Relaxed structures: GaAs0.8125Sb0.1875/MgS on GaAs(110)

Each layer is strained to the substrate's lattice, and an alloy is one quasirandom cell.

A superlattice of the two layers (As26Ga32Mg32S32Sb6), relaxed in r2SCAN:
128
Lattice="7.9917 0 0 0 11.302 0 0 0 32.3292" pbc="T T T"
As 5.994 4.338 0.93
As 1.998 9.989 0.937
As 1.998 4.329 0.994
As 5.994 9.994 0.982
Ga 0.01 0.055 1.115
Ga 3.986 0.055 1.115
Ga 0.002 5.693 1.092
Ga 3.994 5.693 1.092
Ga 5.994 2.98 2.928
Ga 1.998 8.625 2.928
As 0.018 1.616 3.01
As 3.978 1.616 3.01
As 0.018 7.207 3.006
As 3.978 7.207 3.006
Ga 5.994 8.591 2.964
Ga 1.998 3.058 3.058
Ga 3.998 0.336 5.096
Ga 7.99 0.336 5.096
As 1.998 4.406 5.127
Sb 5.994 4.388 5.105
Ga 0.083 5.901 5.099
Ga 3.913 5.901 5.099
Sb 1.998 10.043 5.104
Sb 5.994 10.04 5.115
As 0.016 1.597 7.192
As 3.98 1.597 7.192
Ga 1.998 3.03 7.184
As 0.014 7.199 7.192
As 3.981 7.199 7.192
Ga 5.994 2.954 7.265
Ga 1.998 8.604 7.266
Ga 5.994 8.584 7.259
Ga 0.014 0.152 9.188
Ga 3.982 0.152 9.188
As 1.998 4.399 9.207
As 5.994 4.401 9.209
Ga 0.005 5.784 9.189
Ga 3.991 5.784 9.189
As 1.998 10.049 9.211
As 5.994 10.048 9.214
As 0.016 1.6 11.179
As 3.98 1.599 11.179
Ga 1.998 3.031 11.232
Ga 5.994 2.958 11.159
As 0.015 7.203 11.184
As 3.981 7.203 11.184
Ga 1.998 8.61 11.163
Ga 5.994 8.588 11.178
Ga 3.997 0.361 13.278
Ga 7.99 0.361 13.278
As 1.998 4.418 13.29
Sb 5.994 4.406 13.319
Ga 0.085 5.919 13.274
Ga 3.911 5.919 13.274
Sb 1.998 10.062 13.326
Sb 5.994 10.059 13.322
Ga 1.998 2.951 15.281
As 0.026 1.541 15.396
As 3.97 1.541 15.396
Ga 5.994 2.867 15.409
As 0.022 7.111 15.401
As 3.974 7.111 15.401
Ga 1.998 8.507 15.415
Ga 5.994 8.462 15.373
S 1.998 4.103 17.378
S 5.994 4.098 17.444
Mg 0.001 5.512 17.42
Mg 3.995 5.512 17.42
S 5.994 9.742 17.389
S 1.998 9.75 17.435
Mg 0.005 11.175 17.384
Mg 3.991 11.175 17.384
S 0 1.243 19.412
S 3.995 1.243 19.412
Mg 1.998 2.643 19.362
Mg 5.994 2.637 19.408
S 3.999 6.905 19.427
S 7.989 6.905 19.427
Mg 1.998 8.295 19.408
Mg 5.994 8.307 19.388
S 1.998 4.072 21.356
S 5.994 4.077 21.381
Mg 0 5.483 21.403
Mg 3.995 5.483 21.403
S 1.998 9.731 21.383
S 5.994 9.733 21.374
Mg 0.001 11.138 21.4
Mg 3.995 11.138 21.4
S 0.001 1.26 23.384
S 3.995 1.26 23.384
Mg 1.998 2.67 23.36
Mg 5.994 2.666 23.37
S 0 6.908 23.386
S 3.995 6.908 23.386
Mg 1.998 8.317 23.37
Mg 5.994 8.318 23.365
S 5.994 4.088 25.35
S 1.998 9.74 25.35
S 1.998 4.085 25.351
Mg 0 5.494 25.377
Mg 3.995 5.494 25.377
S 5.994 9.739 25.35
Mg 0.001 11.148 25.377
Mg 3.995 11.148 25.377
Mg 1.998 2.668 27.339
Mg 5.994 2.662 27.326
Mg 1.998 8.313 27.326
Mg 5.994 8.313 27.331
S 0.001 1.257 27.374
S 3.995 1.257 27.374
S 0.001 6.905 27.374
S 3.995 6.905 27.374
S 1.998 4.083 29.321
S 5.994 4.087 29.293
S 1.998 9.74 29.291
S 5.994 9.739 29.301
Mg 0 5.484 29.371
Mg 3.996 5.484 29.371
Mg 0 11.135 29.368
Mg 3.996 11.135 29.368
Mg 1.998 2.691 31.329
Mg 5.994 2.691 31.288
Mg 1.998 8.347 31.288
Mg 5.994 8.362 31.312
S 3.998 1.271 31.371
S 7.99 1.271 31.371
S 3.998 6.933 31.364
S 7.99 6.933 31.364
